Relaxed crystal structures

ThPt (Pnma), relaxed in r2SCAN:
{"group": "Pnma", "cell": {"a": 7.608, "b": 4.42, "c": 5.851}, "sites": [["Th", "4c", 0.1779, 0.25, 0.1574], ["Pt", "4c", 0.0576, 0.25, 0.6673]]}

HfPd (Pnma), relaxed in r2SCAN:
{"group": "Pnma", "cell": {"a": 6.226, "b": 4.409, "c": 5.391}, "sites": [["Hf", "4c", 0.1766, 0.25, 0.1477], ["Pd", "4c", 0.045, 0.25, 0.6581]]}

PtBe (Pnma), relaxed in r2SCAN:
{"group": "Pnma", "cell": {"a": 5.51, "b": 2.759, "c": 6.318}, "sites": [["Pt", "4c", 0.0139, 0.25, 0.2039], ["Be", "4c", 0.1774, 0.25, 0.543]]}

CmPt (Pnma), relaxed in r2SCAN:
{"group": "Pnma", "cell": {"a": 7.235, "b": 4.502, "c": 5.667}, "sites": [["Cm", "4c", 0.1818, 0.25, 0.1413], ["Pt", "4c", 0.0452, 0.25, 0.6571]]}

ZrPt (Pnma), relaxed in r2SCAN:
{"group": "Pnma", "cell": {"a": 6.443, "b": 4.356, "c": 5.451}, "sites": [["Zr", "4c", 0.1784, 0.25, 0.1433], ["Pt", "4c", 0.0454, 0.25, 0.6616]]}

CmAu (Pnma), relaxed in r2SCAN:
{"group": "Pnma", "cell": {"a": 7.403, "b": 4.716, "c": 5.751}, "sites": [["Cm", "4c", 0.1855, 0.25, 0.1469], ["Au", "4c", 0.0417, 0.25, 0.6549]]}

TiPt (Pnma), relaxed in r2SCAN:
{"group": "Pnma", "cell": {"a": 5.72, "b": 4.289, "c": 5.265}, "sites": [["Ti", "4c", 0.1667, 0.25, 0.1397], ["Pt", "4c", 0.0466, 0.25, 0.6647]]}

NbPt (Pnma), relaxed in r2SCAN:
{"group": "Pnma", "cell": {"a": 6.458, "b": 4.125, "c": 5.237}, "sites": [["Nb", "4c", 0.1759, 0.25, 0.1312], ["Pt", "4c", 0.0445, 0.25, 0.6603]]}

NbIr (Pnma), relaxed in r2SCAN:
{"group": "Pnma", "cell": {"a": 5.858, "b": 4.307, "c": 5.301}, "sites": [["Nb", "4c", 0.1686, 0.25, 0.1414], ["Ir", "4c", 0.0451, 0.25, 0.6686]]}

CmPt (Cmcm), relaxed in r2SCAN:
{"group": "Cmcm", "cell": {"a": 3.863, "b": 10.765, "c": 4.446}, "sites": [["Cm", "4c", 0, 0.1378, 0.25], ["Pt", "4c", 0, 0.4101, 0.25]]}

CmPt (Pm-3m), relaxed in r2SCAN:
{"group": "Pm-3m", "cell": {"a": 3.541}, "sites": [["Cm", "1a", 0, 0, 0], ["Pt", "1b", 0.5, 0.5, 0.5]]}
